Relaxed point defects in In2Si2O7 (C2/m)

Each is one defect in a periodic cell, named by the atoms that it adds and removes. Nearby atoms may have rearranged, and its site needn't be the most stable one. Unless it was free, the lattice is the bulk crystal's, which may come from another functional.

One interstitial N atom (In16NO56Si16, charge -1), loosely relaxed in r2SCAN:
89
Lattice="4.5471 0 9.1926 6.6506 8.6335 0.0089 -6.6506 8.6335 -0.0089" pbc="T T T"
In -0.004 5.943 0.035
In 3.353 6.944 0.028
In -0.002 11.234 0.001
In 0.05 2.588 0.093
In -3.376 10.253 0.095
In 3.356 10.271 0.059
In 0.042 14.627 0.165
O -5.428 7.765 0.404
O -2.007 5.648 1.032
O 1.341 7.264 1.03
O -2.027 11.573 1.025
O 4.698 11.581 1.04
O 4.66 5.632 1.071
O 1.357 9.958 1.058
O 1.418 1.443 1.237
O -2.884 8.547 1.337
O 0.412 12.79 1.337
O 0.409 4.306 1.362
O 3.768 8.603 1.351
Si -2.275 4.293 1.903
Si -5.613 8.508 1.886
Si 1.049 8.605 1.917
Si -2.305 12.907 1.915
O 0.887 15.209 2.242
O 2.782 4.312 2.321
O -0.517 8.616 2.302
O 6.136 8.801 2.333
O 2.806 12.842 2.27
Si -2.069 8.593 2.742
Si 4.596 8.655 2.749
Si 1.261 12.876 2.707
Si 1.236 4.312 2.758
O -1.508 4.304 3.338
O -4.768 8.609 3.314
O 1.836 8.608 3.338
O -1.526 12.883 3.335
N 0.907 14.408 3.48
O 0.945 5.674 3.617
O 4.311 7.309 3.636
O -2.366 9.954 3.596
O 4.24 9.994 3.628
O 0.942 3.01 3.695
O -2.336 7.273 3.656
O 0.978 11.646 3.724
In 2.274 1.624 4.592
In -1.033 5.956 4.649
In 5.629 5.961 4.606
In 2.307 6.953 4.628
In 2.296 10.28 4.648
In -1.064 11.265 4.641
In 5.6 11.276 4.651
In 2.283 15.59 4.674
O 3.605 2.931 5.642
O 3.625 5.624 5.627
O 0.288 9.938 5.58
O 6.922 9.942 5.634
O 0.325 7.246 5.661
O 6.916 7.258 5.731
O 3.63 11.586 5.69
O 3.642 14.275 5.663
O 6.04 4.298 5.939
O 2.78 8.615 5.906
O 9.369 8.627 5.957
O 6.047 12.937 5.961
Si 3.329 4.281 6.522
Si 0.001 8.616 6.495
Si 6.631 8.625 6.56
Si 3.331 12.945 6.558
O 1.767 4.298 6.929
O -1.559 8.605 6.873
O 1.755 12.948 6.916
O 5.089 8.662 7.022
Si 6.848 4.287 7.349
Si 3.511 8.616 7.356
Si 10.195 8.587 7.364
Si 6.864 12.905 7.365
O 0.894 8.67 7.841
O 4.128 4.27 7.936
O 7.463 8.634 7.955
O 4.119 12.954 7.973
O 3.213 7.245 8.197
O 6.56 11.536 8.199
O -0.105 11.561 8.192
O 3.206 15.859 8.192
O 3.27 1.29 8.256
O -0.077 5.572 8.294
O 6.552 5.614 8.256
O 3.198 9.943 8.251
In 1.2 6.98 9.168

One interstitial N atom (In16NO56Si16, charge +1), loosely relaxed in r2SCAN:
89
Lattice="4.5471 0 9.1926 6.6506 8.6335 0.0089 -6.6506 8.6335 -0.0089" pbc="T T T"
In 0.04 2.632 0.003
O -5.199 9.897 0.872
O 4.596 11.653 0.921
O -1.973 5.678 1.034
O 4.672 5.653 1.003
O 1.344 7.27 0.971
O 1.355 9.947 0.995
O -1.969 11.586 0.997
O 1.299 15.855 1.018
O 0.442 4.275 1.313
O -2.799 8.593 1.293
O 3.911 8.621 1.255
O 0.436 12.922 1.299
Si -5.53 8.614 1.779
Si -2.309 4.315 1.873
Si 1.074 8.6 1.858
Si -2.278 12.938 1.87
O 2.812 4.33 2.273
O 6.075 10.29 2.338
O 2.792 12.965 2.316
N 6.013 9.043 2.351
O -0.412 8.611 2.489
Si 1.265 4.325 2.713
Si -2.028 8.605 2.724
Si 1.232 12.925 2.713
Si 4.045 8.624 2.877
O 2.134 8.568 3.149
O -1.493 4.282 3.278
O -4.96 8.613 3.284
O -1.487 12.929 3.288
O 0.936 5.698 3.544
O 4.229 7.209 3.629
O -2.403 7.271 3.583
O -2.405 9.95 3.571
O 0.93 11.566 3.582
O 0.928 14.268 3.595
O 1.006 3.036 3.677
O 4.068 9.984 3.747
In 2.267 1.648 4.608
In -1.065 5.95 4.572
In 5.604 5.931 4.625
In -1.079 11.265 4.582
In 5.559 11.282 4.606
In 2.266 15.576 4.595
In 2.247 6.872 4.692
In 2.208 10.345 4.731
O 3.62 2.919 5.625
O 3.622 5.609 5.636
O 0.279 7.26 5.581
O 6.944 7.254 5.598
O 0.262 9.938 5.59
O 6.904 9.946 5.571
O 3.618 14.307 5.612
O 3.598 11.621 5.651
O 6.04 4.271 5.898
O 2.676 8.593 5.902
O 9.358 8.62 5.892
O 6.038 12.947 5.889
Si 3.316 4.26 6.505
Si -0.021 8.591 6.482
Si 6.627 8.604 6.461
Si 3.308 12.974 6.5
O 5.066 8.57 6.848
O 1.753 4.274 6.901
O -1.573 8.578 6.887
O 1.748 12.981 6.894
Si 6.841 4.3 7.308
Si 3.524 8.588 7.295
Si 10.17 8.606 7.303
Si 6.839 12.931 7.299
O 4.129 4.269 7.905
O 0.803 8.592 7.88
O 7.432 8.62 7.877
O 4.117 12.94 7.9
O 3.245 1.31 8.194
O -0.098 5.641 8.18
O 6.525 5.648 8.177
O 3.231 7.247 8.176
O 3.25 9.942 8.172
O -0.071 11.586 8.176
O 6.518 11.577 8.158
O 3.21 15.891 8.165
In 7.89 6.935 9.145
In 1.291 10.275 9.145
In 7.887 10.294 9.126
In 4.554 5.929 9.188
In 1.257 6.935 9.168
In 4.567 11.275 9.181
In 4.539 14.565 9.167

One interstitial N atom (In16NO56Si16, charge +3), loosely relaxed in r2SCAN:
89
Lattice="4.5471 0 9.1926 6.6506 8.6335 0.0089 -6.6506 8.6335 -0.0089" pbc="T T T"
In 0.083 2.652 0.017
In 0.012 5.935 0.004
In 0.029 11.334 0.011
In 0.033 14.628 0.023
O 1.367 7.29 0.943
O 1.56 1.401 0.998
O -1.984 5.646 1.008
O 4.662 5.714 1.042
O 1.385 9.981 0.977
O -1.971 11.635 0.999
O 4.68 11.571 1.012
O 1.464 15.936 0.974
O 0.443 4.302 1.314
N 5.655 8.542 1.259
O 0.433 12.975 1.32
O -3.024 8.609 1.441
O 3.909 8.609 1.371
Si -4.721 8.644 1.725
Si 1.011 8.625 1.775
Si -2.295 4.287 1.882
Si -2.291 12.98 1.891
O 6.103 9.1 2.158
O 2.802 4.324 2.304
O -0.514 8.637 2.269
O 2.796 12.907 2.284
Si 1.25 4.314 2.726
Si 1.249 12.952 2.726
Si -2.033 8.633 2.804
Si 3.655 8.635 3.027
O 1.986 8.604 3.155
O -1.494 4.283 3.293
O -4.892 8.627 3.319
O -1.492 12.983 3.302
O 0.933 2.973 3.605
O 0.933 5.675 3.594
O -2.361 7.298 3.641
O -2.381 9.988 3.606
O 0.921 11.595 3.6
O 0.957 14.299 3.604
O 4.153 7.281 3.688
O 4.072 10.034 3.659
In 2.239 1.677 4.628
In -1.075 5.94 4.589
In 5.611 5.992 4.605
In -1.091 11.319 4.591
In 5.577 11.277 4.609
In 2.257 15.601 4.649
In 2.19 6.807 4.831
In 2.172 10.462 4.832
O 0.264 7.275 5.631
O 6.946 7.281 5.638
O 0.237 9.96 5.612
O 6.913 9.975 5.611
O 3.607 14.304 5.617
O 3.594 2.926 5.666
O 3.663 5.629 5.673
O 3.654 11.615 5.699
O 6.03 4.32 5.87
O 2.695 8.637 5.891
O 9.368 8.666 5.933
O 6.03 12.942 5.879
Si 3.319 4.28 6.525
Si -0.024 8.621 6.521
Si 6.638 8.635 6.502
Si 3.326 12.986 6.527
O 1.746 4.386 6.892
O 5.081 8.61 6.897
O 1.751 12.907 6.89
O -1.56 8.592 6.967
Si 6.831 4.313 7.266
Si 3.533 8.626 7.299
Si 10.176 8.576 7.331
Si 6.826 12.956 7.279
O 4.102 4.267 7.935
O 0.843 8.638 7.904
O 7.456 8.651 7.923
O 4.113 12.983 7.935
O -0.146 5.665 8.138
O -0.131 11.59 8.105
O 3.187 15.825 8.118
O 6.514 5.638 8.156
O 3.236 7.276 8.182
O 3.259 9.966 8.206
O 6.532 11.616 8.158
O 3.281 1.206 8.367
In 1.298 6.852 9.039
In 1.322 10.423 9.035
In 7.882 6.891 9.089
In 7.88 10.366 9.132

One interstitial N atom (In16NO56Si16, charge -2, atomic moments summing to 0.7 μB), loosely relaxed in r2SCAN:
89
Lattice="4.5471 0 9.1926 6.6506 8.6335 0.0089 -6.6506 8.6335 -0.0089" pbc="T T T"
In 0.063 2.686 0.008
In -3.293 6.961 -0.005
In 3.387 10.314 0.004
O 1.355 1.332 1.008
O -1.971 5.644 1.036
O 4.69 5.68 0.996
O 1.386 7.272 1.038
O 1.378 9.972 1.017
O -1.977 11.628 0.973
O 4.746 11.587 1.01
O 1.34 15.908 0.987
O 0.465 4.377 1.263
O -2.897 8.613 1.331
O 3.804 8.647 1.284
O 0.471 12.909 1.274
Si -2.225 4.288 1.899
Si -5.59 8.616 1.871
Si 1.064 8.626 1.885
Si -2.273 12.967 1.86
O 2.825 4.341 2.292
O -0.503 8.617 2.268
O 6.155 8.588 2.318
O 2.847 12.829 2.257
Si 1.253 4.329 2.685
Si -2.054 8.611 2.712
Si 4.588 8.617 2.702
Si 1.295 12.891 2.681
O -1.452 4.257 3.326
O -4.77 8.607 3.268
O 1.844 8.629 3.309
O -1.457 12.956 3.271
O 4.238 7.258 3.53
O 0.978 2.978 3.553
O 0.963 5.663 3.593
O -2.343 7.279 3.604
O -2.331 9.975 3.573
O 4.292 9.96 3.573
O 0.96 11.554 3.568
O 1.028 14.234 3.559
In 2.306 1.654 4.576
In -1.023 5.94 4.578
In 5.612 5.987 4.578
In 2.295 6.97 4.616
In 2.324 10.248 4.622
In -1.005 11.289 4.576
In 2.257 15.615 4.648
In 5.607 11.168 4.758
O 3.617 5.606 5.537
N 6.88 7.402 5.512
O 3.545 11.715 5.472
O 3.658 2.947 5.601
O 0.303 7.277 5.605
O 7.131 9.949 5.575
O 0.316 9.955 5.593
O 3.656 14.356 5.65
O 6.078 4.309 5.903
O 2.828 8.582 5.907
O 9.49 8.64 5.875
O 6.065 12.93 5.92
Si 3.345 4.298 6.462
Si 0.013 8.621 6.492
Si 3.326 12.978 6.454
Si 6.39 8.737 6.588
O 5.017 9.727 6.558
O 1.791 4.317 6.894
O -1.53 8.608 6.928
O 1.781 12.951 6.878
Si 6.885 4.275 7.316
Si 3.786 8.588 7.281
Si 10.207 8.641 7.31
Si 6.884 12.964 7.318
O 5.201 7.639 7.372
O 4.17 4.32 7.858
O 0.781 8.651 7.903
O 7.429 8.727 7.893
O 4.134 12.919 7.864
O -0.063 11.54 8.146
O 3.279 1.354 8.185
O -0.103 5.681 8.157
O 3.049 7.261 8.158
O 6.615 11.658 8.247
O 3.224 15.931 8.181
O 6.66 5.562 8.268
O 3.29 9.823 8.33
In 4.595 6.095 9.023
In 4.599 11.241 9.126
In 7.877 7.018 9.159
In 1.297 10.248 9.185
In 4.561 14.588 9.184

One interstitial N atom (In16NO56Si16, atomic moments summing to 0.7 μB), loosely relaxed in r2SCAN:
89
Lattice="4.5471 0 9.1926 6.6506 8.6335 0.0089 -6.6506 8.6335 -0.0089" pbc="T T T"
In 0.006 5.965 0.043
In -3.332 6.965 0.024
In 3.332 6.965 0.046
In -3.302 10.278 0.034
In 3.372 10.292 0.025
In -0.009 14.601 0.098
O 1.321 16.017 0.942
O -2.026 5.604 1.031
O 4.647 5.622 1.034
O 1.335 7.284 1.046
O 1.364 9.981 1.028
O 4.804 11.536 1.005
O -1.967 11.573 1.046
O 1.405 1.398 1.066
O 0.439 4.316 1.337
O -2.872 8.607 1.328
O 3.742 8.635 1.342
O 0.461 12.854 1.283
Si -2.213 4.222 1.878
Si 1.05 8.644 1.909
Si -5.619 8.671 1.905
Si -2.277 12.919 1.925
O 2.875 12.57 2.206
O 2.81 4.273 2.335
O -0.514 8.677 2.289
O 6.111 8.811 2.274
Si 1.344 12.729 2.612
Si 1.254 4.299 2.742
Si -2.06 8.64 2.732
Si 4.572 8.676 2.738
O 0.206 14.985 2.998
O -1.495 4.304 3.328
O -4.81 8.632 3.314
O 1.82 8.646 3.335
O -1.488 12.937 3.347
N 1.244 14.29 3.415
O 0.94 2.972 3.639
O 0.954 5.654 3.608
O -2.317 7.302 3.629
O 4.242 7.337 3.619
O -2.38 9.978 3.617
O 4.248 10 3.641
O 0.945 11.552 3.641
In 2.273 1.65 4.618
In -1.018 5.961 4.623
In 2.254 6.987 4.603
In -1.057 11.287 4.637
In 5.608 11.277 4.643
In 5.471 6.013 4.695
In 2.291 10.275 4.665
In 2.359 15.627 4.671
O 3.597 2.975 5.635
O 3.555 5.662 5.648
O 0.304 7.273 5.636
O 6.923 9.933 5.626
O 0.28 9.969 5.639
O 6.949 7.233 5.655
O 3.612 11.616 5.651
O 3.694 14.31 5.672
O 6.073 4.342 5.903
O 2.724 8.608 5.931
O 9.37 8.636 5.948
O 6.077 12.932 5.933
Si 3.297 4.306 6.533
Si -0.006 8.618 6.512
Si 6.647 8.591 6.518
Si 3.341 12.969 6.529
O -1.563 8.594 6.914
O 5.084 8.56 6.932
O 1.774 13.023 6.905
O 1.764 4.298 7.004
Si 6.867 4.34 7.326
Si 3.524 8.59 7.34
Si 10.185 8.607 7.355
Si 6.841 12.932 7.365
O 4.163 4.312 7.904
O 0.811 8.629 7.913
O 7.453 8.622 7.928
O 4.133 12.939 7.94
O 3.256 1.331 8.199
O -0.116 5.631 8.248
O 6.542 5.664 8.226
O 3.213 7.256 8.23
O 3.229 9.945 8.202
O -0.058 11.609 8.177
O 6.55 11.562 8.203
O 3.218 15.904 8.229
In 4.617 2.634 9.191
In 4.557 11.239 9.174

One interstitial N atom (In16NO56Si16, charge +2, atomic moments summing to 0.7 μB), loosely relaxed in r2SCAN:
89
Lattice="4.5471 0 9.1926 6.6506 8.6335 0.0089 -6.6506 8.6335 -0.0089" pbc="T T T"
In 0.048 2.614 0.001
In 0.027 5.913 0.006
In 0.027 14.62 0.022
O -5.071 9.98 0.895
O 4.619 11.629 0.947
O 1.509 15.859 0.948
O -1.968 5.668 1.027
O 4.678 5.661 1.005
O 1.326 7.268 0.951
O 1.328 9.96 0.97
O -1.972 11.593 0.993
O 0.439 4.251 1.313
O 3.855 8.618 1.31
O 0.447 12.952 1.303
O -3.041 8.585 1.433
Si -4.762 8.602 1.674
Si 0.988 8.607 1.784
Si -2.307 4.3 1.873
Si -2.289 12.949 1.867
O 2.803 4.327 2.272
O -0.54 8.608 2.28
O 2.798 12.958 2.325
N 6.285 8.844 2.359
O 6.13 10.005 2.365
Si 1.258 4.301 2.718
Si 1.239 12.95 2.72
Si -2.063 8.608 2.797
Si 3.666 8.604 2.904
O 1.96 8.583 3.153
O -1.49 4.249 3.28
O -4.889 8.621 3.285
O -1.498 12.957 3.284
O 0.918 5.67 3.564
O 4.088 7.24 3.639
O -2.386 7.269 3.638
O -2.385 9.96 3.62
O 0.92 11.597 3.598
O 0.924 14.299 3.587
O 0.989 2.999 3.657
O 4.002 9.975 3.684
In 2.257 1.663 4.65
In -1.078 5.912 4.583
In 5.571 5.996 4.567
In 5.54 11.243 4.602
In -1.081 11.316 4.592
In 2.243 15.569 4.64
In 2.188 6.821 4.772
In 2.178 10.406 4.781
O 3.622 2.932 5.644
O 0.251 7.26 5.603
O 6.922 7.267 5.6
O 0.245 9.95 5.596
O 6.903 9.946 5.573
O 3.61 14.29 5.62
O 3.636 5.626 5.66
O 3.627 11.601 5.688
O 6.031 4.343 5.865
O 2.658 8.606 5.898
O 9.362 8.62 5.914
O 6.025 12.902 5.872
Si 3.322 4.274 6.516
Si -0.026 8.605 6.496
Si 6.622 8.612 6.477
Si 3.318 12.968 6.521
O 5.056 8.606 6.844
O 1.748 4.329 6.879
O -1.564 8.606 6.931
O 1.746 12.926 6.883
Si 6.828 4.339 7.268
Si 3.519 8.605 7.284
Si 10.174 8.612 7.324
Si 6.83 12.902 7.273
O 4.114 4.274 7.923
O 0.832 8.607 7.883
O 7.431 8.621 7.888
O 4.11 12.968 7.927
O -0.134 5.621 8.119
O -0.133 11.606 8.092
O 3.241 1.315 8.214
O 6.542 5.66 8.174
O 3.242 7.259 8.176
O 3.247 9.95 8.182
O 6.535 11.563 8.15
O 3.224 15.9 8.19
In 1.305 6.824 9.015
In 1.311 10.405 9.004
In 7.905 6.945 9.163
In 7.894 10.287 9.157
In 4.577 11.31 9.187

One interstitial Mg atom (In16MgO56Si16, charge +2), loosely relaxed in r2SCAN:
89
Lattice="4.5471 0 9.1926 6.6506 8.6335 0.0089 -6.6506 8.6335 -0.0089" pbc="T T T"
In -0.028 2.659 -0.001
In -0.062 5.97 0.012
In 0.023 14.582 0.016
In 3.183 6.92 0.428
O 1.314 1.343 0.943
O 1.384 9.958 0.946
O -2.009 5.643 0.993
O 4.697 5.638 1.029
O -1.985 11.571 1.012
O 4.629 11.589 1.01
O 1.33 15.912 1.025
O 1.22 7.278 1.098
O 0.431 4.311 1.296
O -2.894 8.633 1.295
O 3.768 8.673 1.341
O 0.445 12.906 1.282
Si -5.635 8.659 1.835
Si -2.3 4.304 1.884
Si 1.015 8.697 1.907
Si -2.277 12.908 1.889
O 2.799 4.381 2.239
O 6.125 8.661 2.301
O -0.524 8.877 2.297
O 2.803 13.023 2.358
Si 1.251 4.302 2.704
Si -2.064 8.697 2.682
Si 1.229 12.91 2.698
Si 4.585 8.658 2.752
O -4.819 8.673 3.246
O -1.481 4.311 3.294
O 1.847 8.634 3.293
O -1.493 12.907 3.305
O -2.272 7.279 3.492
O 0.971 2.955 3.59
O 0.963 5.642 3.596
O 4.273 7.277 3.57
O -2.434 9.96 3.641
O 0.94 11.572 3.575
O 0.903 14.273 3.566
O 4.288 9.974 3.655
In 2.416 15.556 4.167
In 2.269 1.627 4.647
In 5.581 5.949 4.582
In -0.987 5.971 4.574
In 2.28 6.961 4.6
In 2.27 10.281 4.599
In -1.054 11.262 4.605
In 5.628 11.293 4.598
O 3.607 2.937 5.64
O 3.619 5.643 5.591
O 6.956 7.244 5.636
O 0.295 7.29 5.589
O 0.298 9.992 5.621
O 3.562 11.636 5.577
O 3.519 14.377 5.623
O 6.954 9.961 5.652
O 6.06 4.313 5.906
O 9.345 8.442 5.909
O 2.697 8.62 5.891
O 5.993 12.958 5.911
Si 3.308 4.308 6.479
Si 0.012 8.631 6.475
Si 6.594 8.619 6.5
Si 3.33 12.957 6.46
O 1.748 4.319 6.886
Mg 8.404 6.637 6.899
O -1.554 8.633 6.88
O 5.054 8.624 6.899
O 1.75 13.193 6.896
Si 6.817 4.324 7.332
Si 3.487 8.629 7.306
Si 10.208 8.621 7.3
Si 6.84 12.942 7.309
O 4.152 4.323 7.878
O 7.456 8.441 7.891
O 0.801 8.62 7.89
O 4.093 12.948 7.883
O 3.193 1.328 8.14
O 6.543 11.57 8.147
O -0.119 5.643 8.19
O 6.622 5.742 8.169
O 3.203 7.289 8.192
O 3.204 9.991 8.158
O -0.066 11.635 8.203
O 3.199 15.879 8.153
In 7.879 10.262 9.143
In 1.218 6.96 9.181
In 1.229 10.282 9.182
In 4.553 11.263 9.174

One interstitial Mg atom (In16MgO56Si16), loosely relaxed in r2SCAN:
89
Lattice="4.5471 0 9.1926 6.6506 8.6335 0.0089 -6.6506 8.6335 -0.0089" pbc="T T T"
In 0.011 2.652 0.041
In -3.398 7.004 0.023
In 3.278 7.006 0.047
In -3.308 10.333 0.072
In -0.059 14.622 0.075
O -2.2 5.519 0.91
O 1.283 7.496 0.913
O 1.348 1.33 1.027
O 4.555 5.606 1.022
O 1.418 10.12 1.036
O -1.791 11.525 0.985
O 4.667 11.515 1.003
O 1.292 15.921 1.07
O 0.459 4.315 1.349
O 3.773 8.657 1.317
O 0.356 12.984 1.348
O -2.883 8.62 1.37
Si -2.236 12.839 1.842
Si -5.636 8.653 1.921
Si 1.007 8.793 1.891
Si 4.237 12.833 1.858
O 2.861 3.75 1.995
O 6.112 8.699 2.339
O -0.548 9.046 2.337
O 2.703 12.741 2.297
Si 1.439 4.089 2.643
Si 4.554 8.698 2.744
Si 1.172 12.917 2.745
In -0.495 6.27 2.821
Si -2.102 8.765 2.792
O -1.58 4.346 3.232
O -4.83 8.644 3.327
O 1.812 8.659 3.3
O -1.608 12.981 3.331
O 0.89 2.859 3.551
O 1.542 5.403 3.564
O 4.278 7.35 3.63
O 4.237 10.04 3.621
O -2.504 10.1 3.629
O 0.931 14.278 3.613
O 0.835 11.606 3.654
O -2.311 7.459 3.797
In 5.583 6.001 4.624
In 2.327 6.998 4.639
In 2.237 10.323 4.605
In -1.123 11.326 4.646
In 5.556 11.437 4.617
In 2.227 15.637 4.593
In 2.21 1.673 4.685
Mg -1.411 6.392 5.565
O 0.376 7.27 5.602
O 6.915 7.33 5.603
O 0.182 9.977 5.641
O 3.548 11.66 5.613
O 3.532 3.039 5.654
O 3.682 5.748 5.714
O 6.848 10.037 5.653
O 3.42 14.345 5.734
O 6.036 4.334 5.933
O 9.335 8.645 5.947
O 2.66 8.689 5.925
O 5.977 13.128 5.885
Si 3.284 4.392 6.53
Si 0.022 8.603 6.484
Si 6.586 8.66 6.493
Si 3.22 12.952 6.549
O -1.587 8.258 6.775
O 1.72 4.479 6.902
O 5.038 8.562 6.922
O 1.705 12.853 7.054
Si 3.481 8.641 7.326
Si 10.182 8.572 7.323
Si 6.804 13.045 7.281
Si 6.783 4.305 7.373
O 4.086 4.327 7.943
O 0.71 8.686 7.947
O 7.421 8.661 7.89
O 4.11 12.981 7.906
O 6.569 11.675 8.149
O 3.34 1.307 8.16
O -0.213 5.746 8.157
O 6.501 5.674 8.23
O 3.125 7.306 8.205
O 3.221 9.991 8.184
O -0.166 11.589 8.228
O 3.165 15.913 8.241
In 7.884 10.293 9.149
In 4.609 11.304 9.141
In 4.52 6.026 9.16

One interstitial Mg atom (In16MgO56Si16, charge +1, atomic moments summing to 0.8 μB), loosely relaxed in r2SCAN:
89
Lattice="4.5471 0 9.1926 6.6506 8.6335 0.0089 -6.6506 8.6335 -0.0089" pbc="T T T"
In 0.005 2.659 0.043
In -3.389 7.011 0.018
In -3.317 10.339 0.05
In 3.304 6.996 0.052
In -0.05 14.625 0.084
O 1.345 1.358 1.048
O -2.095 5.622 1.018
O 4.579 5.615 1.027
O 1.258 7.367 1.017
O 1.37 10.049 1
O -1.827 11.522 1.01
O 4.655 11.564 0.967
O 1.301 15.936 1.057
O 0.423 4.378 1.344
O 3.758 8.658 1.321
O 0.35 12.975 1.343
O -2.898 8.635 1.352
Si -5.629 8.659 1.919
Si 1.026 8.745 1.896
Si -2.236 12.857 1.855
Si 4.251 12.858 1.858
O 2.845 3.862 2.052
O 6.117 8.696 2.343
O -0.547 8.826 2.339
O 2.709 12.802 2.253
Si 1.397 4.148 2.644
Si 4.557 8.702 2.745
Si 1.177 12.925 2.733
In -0.591 6.255 2.843
Si -2.128 8.746 2.775
O -1.572 4.356 3.243
O -4.802 8.635 3.321
O 1.821 8.67 3.307
O -1.586 12.982 3.335
O 1.368 5.52 3.518
O 0.897 2.917 3.577
O 4.272 7.356 3.632
O -2.47 10.072 3.628
O 4.246 10.057 3.605
O 0.859 11.598 3.626
O 0.929 14.278 3.609
O -2.286 7.392 3.737
In 5.582 6.005 4.616
In 2.328 7.015 4.647
In 2.249 10.333 4.606
In -1.109 11.33 4.639
In 5.564 11.429 4.635
In 2.211 15.622 4.609
In 2.209 1.67 4.672
O 3.538 3.022 5.63
O 0.363 7.285 5.579
O 6.912 7.326 5.604
O 0.191 9.995 5.642
O 3.571 11.657 5.611
O 3.656 5.725 5.686
Mg -1.398 6.376 5.685
O 6.86 10.029 5.656
O 3.422 14.344 5.74
O 6.036 4.337 5.926
O 9.344 8.638 5.937
O 2.666 8.698 5.925
O 5.98 13.116 5.905
Si 3.276 4.367 6.508
Si 0.023 8.617 6.473
Si 6.589 8.654 6.499
Si 3.231 12.945 6.55
O -1.583 8.261 6.776
O 1.721 4.437 6.91
O 5.041 8.558 6.938
O 1.713 12.811 7.036
Si 10.182 8.576 7.322
Si 3.481 8.654 7.326
Si 6.808 13.021 7.298
Si 6.798 4.297 7.354
O 4.086 4.314 7.919
O 7.418 8.643 7.903
O 0.715 8.686 7.935
O 4.112 12.987 7.911
O 3.333 1.31 8.161
O -0.188 5.737 8.164
O 6.533 5.683 8.197
O 3.133 7.31 8.204
O 3.21 9.999 8.186
O -0.176 11.606 8.24
O 6.559 11.661 8.174
O 3.175 15.912 8.239
In 4.567 6.023 9.047
In 7.882 10.288 9.148
In 4.588 11.307 9.15

One interstitial C atom (CIn16O56Si16, charge +2), loosely relaxed in r2SCAN:
89
Lattice="4.5471 0 9.1926 6.6506 8.6335 0.0089 -6.6506 8.6335 -0.0089" pbc="T T T"
In 0.042 2.624 0.021
In 0.022 14.65 0.014
O 1.311 9.993 0.94
O 1.556 1.401 0.969
O -1.991 5.651 0.995
O 4.657 5.693 1.006
O 1.298 7.293 0.95
O -1.971 11.625 0.993
O 4.7 11.581 0.998
O 1.495 15.927 0.965
O 0.441 4.295 1.303
O 3.728 8.639 1.275
O 0.438 13.001 1.31
O -3.007 8.629 1.413
Si -4.694 8.656 1.679
Si 0.976 8.648 1.765
Si -2.288 4.286 1.861
Si -2.296 12.978 1.869
O 2.802 12.862 2.249
O 2.802 4.312 2.299
O -0.544 8.654 2.27
O 6.066 8.932 2.279
Si 1.247 4.302 2.712
Si 1.264 12.931 2.71
Si -2.051 8.64 2.804
C 6.288 7.982 2.888
Si 3.608 8.653 2.872
O 1.92 8.655 3.155
O -1.505 4.291 3.284
O -4.804 8.629 3.289
O -1.488 13.001 3.278
O 0.929 2.957 3.584
O 0.926 5.654 3.591
O -2.359 7.29 3.631
O 4.007 7.273 3.611
O -2.381 9.993 3.62
O 4.032 10.013 3.626
O 0.904 11.57 3.56
O 1.022 14.236 3.647
In 5.597 6.035 4.538
In 2.246 1.685 4.634
In -1.066 5.931 4.592
In -1.083 11.347 4.588
In 5.552 11.256 4.564
In 2.274 15.586 4.65
In 2.19 6.842 4.775
In 2.176 10.428 4.774
O 6.897 9.947 5.549
O 3.589 2.983 5.616
O 0.257 7.291 5.606
O 6.947 7.266 5.623
O 0.238 9.984 5.611
O 3.626 14.311 5.64
O 3.671 5.675 5.66
O 3.637 11.618 5.665
O 6.033 4.363 5.857
O 2.657 8.641 5.894
O 9.37 8.645 5.909
O 6.039 12.908 5.865
Si 3.328 4.322 6.506
Si -0.027 8.635 6.502
Si 6.626 8.624 6.473
Si 3.321 12.974 6.516
O 5.056 8.613 6.829
O 1.754 4.437 6.875
O -1.564 8.611 6.939
O 1.75 12.905 6.887
Si 6.826 4.348 7.262
Si 3.521 8.634 7.278
Si 10.172 8.637 7.322
Si 6.837 12.947 7.267
O 4.112 4.286 7.917
O 0.825 8.642 7.896
O 7.43 8.654 7.879
O 4.113 12.984 7.923
O -0.159 5.668 8.109
O -0.148 11.62 8.098
O 3.24 1.347 8.194
O 6.543 5.671 8.167
O 3.236 7.292 8.176
O 3.254 9.984 8.171
O 6.572 11.615 8.162
O 3.216 15.93 8.198
In 1.3 6.845 9.007
In 1.317 10.447 8.992
In 7.882 6.97 9.149
In 4.566 5.933 9.183
In 7.907 10.318 9.154
In 4.58 11.349 9.187
